Relaxed structures: Fm-3m Rh(111) on Pm-3m TmAu(110)

11 cells of Rh(111) on 4 of TmAu(110), with [2-31] along [001]; the film is strained by +4.1% and −2.4% in the plane and −0.3% along its normal. The learned potential PET-MAD placed the film on the substrate, for up to three pairs of terminations. DFT then relaxed up to 6 Å on each side of the interface, with the rest of the substrate held and the rest of the film rigid, and the same atoms of each slab alone.

The interface (Au20Rh66Tm20), relaxed in r2SCAN+rVV10:
106
Lattice="7.0191 0 0 0 9.9265 0 0 0 38.4" pbc="T T F"
Tm 3.509 -0.001 7.436
Tm 7.018 -0.001 7.436
Tm 3.509 4.962 7.436
Tm 7.018 4.962 7.436
Au 1.75 2.479 7.745
Au 5.259 2.479 7.745
Au 1.75 7.443 7.745
Au 5.259 7.443 7.745
Au 1.754 4.957 9.93
Au 5.264 4.957 9.93
Au 1.754 9.92 9.93
Au 5.264 9.92 9.93
Tm 3.507 2.475 10.128
Tm 7.016 2.475 10.128
Tm 3.507 7.438 10.128
Tm 7.016 7.438 10.128
Tm 0 0 12.676
Tm 3.51 0 12.676
Au 1.755 2.482 12.676
Au 5.264 2.482 12.676
Tm 0 4.963 12.676
Tm 3.51 4.963 12.676
Au 1.755 7.445 12.676
Au 5.264 7.445 12.676
Au 5.273 0.013 15.04
Au 1.753 0.001 15.085
Tm 3.505 2.492 15.138
Tm 6.997 2.483 15.129
Au 1.755 4.923 15.062
Au 5.268 5.014 15.13
Tm 3.518 7.443 15.101
Tm 0.03 7.449 15.155
Au 5.175 7.261 17.428
Au 5.345 2.448 17.523
Au 1.617 2.553 17.492
Au 1.957 7.539 17.515
Tm 3.516 0.133 17.639
Tm 3.516 4.829 17.726
Tm 0.081 5.067 17.696
Tm 6.977 9.816 17.698
Rh 1.649 4.407 19.846
Rh 4.855 0.864 19.855
Rh 2.287 1.679 19.943
Rh 6.774 2.657 19.884
Rh 4.229 3.453 19.924
Rh 3.49 6.401 19.892
Rh 5.425 8.156 19.923
Rh 2.813 8.96 19.919
Rh 5.96 5.388 19.976
Rh 0.91 7.163 19.968
Rh 0.337 9.89 20.142
Rh 3.757 2.03 22.125
Rh 1.219 2.96 22.102
Rh 5.687 3.817 22.107
Rh 3.145 4.763 22.054
Rh 0.579 5.621 22.082
Rh 5.003 6.601 22.122
Rh 2.451 7.446 22.148
Rh 6.934 8.33 22.146
Rh 4.393 9.283 22.082
Rh 1.877 0.237 22.17
Rh 6.307 1.185 22.164
Rh 3.379 0.529 24.298
Rh 0.818 1.442 24.291
Rh 5.273 2.351 24.298
Rh 2.732 3.255 24.277
Rh 0.18 4.143 24.279
Rh 4.646 5.051 24.263
Rh 2.092 5.933 24.274
Rh 6.557 6.84 24.29
Rh 3.998 7.759 24.287
Rh 1.444 8.661 24.3
Rh 5.915 9.561 24.286
Rh 4.891 0.827 26.46
Rh 2.338 1.729 26.46
Rh 6.805 2.631 26.46
Rh 4.253 3.534 26.46
Rh 1.7 4.436 26.46
Rh 6.167 5.339 26.46
Rh 3.614 6.241 26.46
Rh 1.062 7.144 26.46
Rh 5.529 8.046 26.46
Rh 2.976 8.948 26.46
Rh 0.424 9.851 26.46
Rh 1.946 0.212 28.615
Rh 6.413 1.114 28.615
Rh 3.86 2.016 28.615
Rh 1.308 2.919 28.615
Rh 5.775 3.821 28.615
Rh 3.222 4.724 28.615
Rh 0.67 5.626 28.615
Rh 5.137 6.529 28.615
Rh 2.584 7.431 28.615
Rh 0.032 8.333 28.615
Rh 4.498 9.236 28.615
Rh 3.473 0.503 30.738
Rh 0.92 1.405 30.738
Rh 5.387 2.308 30.738
Rh 2.835 3.21 30.738
Rh 0.282 4.112 30.738
Rh 4.749 5.015 30.738
Rh 2.197 5.917 30.738
Rh 6.663 6.82 30.738
Rh 4.111 7.722 30.738
Rh 1.558 8.625 30.738
Rh 6.025 9.527 30.738

The strained slab of Fm-3m Rh(111) alone (Rh66), relaxed in r2SCAN+rVV10:
66
Lattice="7.0191 0 0 0 9.9265 0 0 0 24" pbc="T T F"
Rh 4.799 0.867 6.633
Rh 2.247 1.77 6.633
Rh 6.713 2.673 6.633
Rh 4.161 3.576 6.633
Rh 1.609 4.478 6.633
Rh 6.075 5.38 6.633
Rh 3.523 6.282 6.633
Rh 0.97 7.185 6.633
Rh 5.437 8.088 6.633
Rh 2.885 8.99 6.633
Rh 0.333 9.892 6.633
Rh 1.847 0.243 8.754
Rh 6.313 1.145 8.754
Rh 3.761 2.048 8.754
Rh 1.209 2.95 8.754
Rh 5.675 3.853 8.754
Rh 3.123 4.755 8.754
Rh 0.57 5.658 8.754
Rh 5.037 6.56 8.754
Rh 2.485 7.462 8.754
Rh 6.951 8.365 8.754
Rh 4.399 9.267 8.755
Rh 3.37 0.54 10.919
Rh 0.818 1.442 10.919
Rh 5.285 2.345 10.919
Rh 2.732 3.247 10.919
Rh 0.18 4.15 10.919
Rh 4.646 5.052 10.919
Rh 2.094 5.955 10.919
Rh 6.561 6.857 10.919
Rh 4.008 7.759 10.919
Rh 1.456 8.662 10.919
Rh 5.923 9.564 10.919
Rh 4.895 0.833 13.097
Rh 2.343 1.736 13.097
Rh 6.81 2.638 13.097
Rh 4.257 3.541 13.097
Rh 1.705 4.443 13.097
Rh 6.172 5.345 13.097
Rh 3.619 6.248 13.097
Rh 1.067 7.15 13.097
Rh 5.534 8.053 13.097
Rh 2.981 8.955 13.097
Rh 0.429 9.857 13.097
Rh 1.951 0.218 15.251
Rh 6.418 1.121 15.251
Rh 3.865 2.023 15.251
Rh 1.313 2.925 15.251
Rh 5.779 3.828 15.251
Rh 3.227 4.73 15.251
Rh 0.675 5.633 15.251
Rh 5.141 6.535 15.251
Rh 2.589 7.438 15.251
Rh 0.037 8.34 15.251
Rh 4.503 9.242 15.251
Rh 3.478 0.509 17.375
Rh 0.925 1.412 17.375
Rh 5.392 2.314 17.375
Rh 2.839 3.217 17.375
Rh 0.287 4.119 17.375
Rh 4.754 5.021 17.375
Rh 2.201 5.924 17.375
Rh 6.668 6.826 17.375
Rh 4.116 7.729 17.375
Rh 1.563 8.631 17.375
Rh 6.03 9.534 17.375
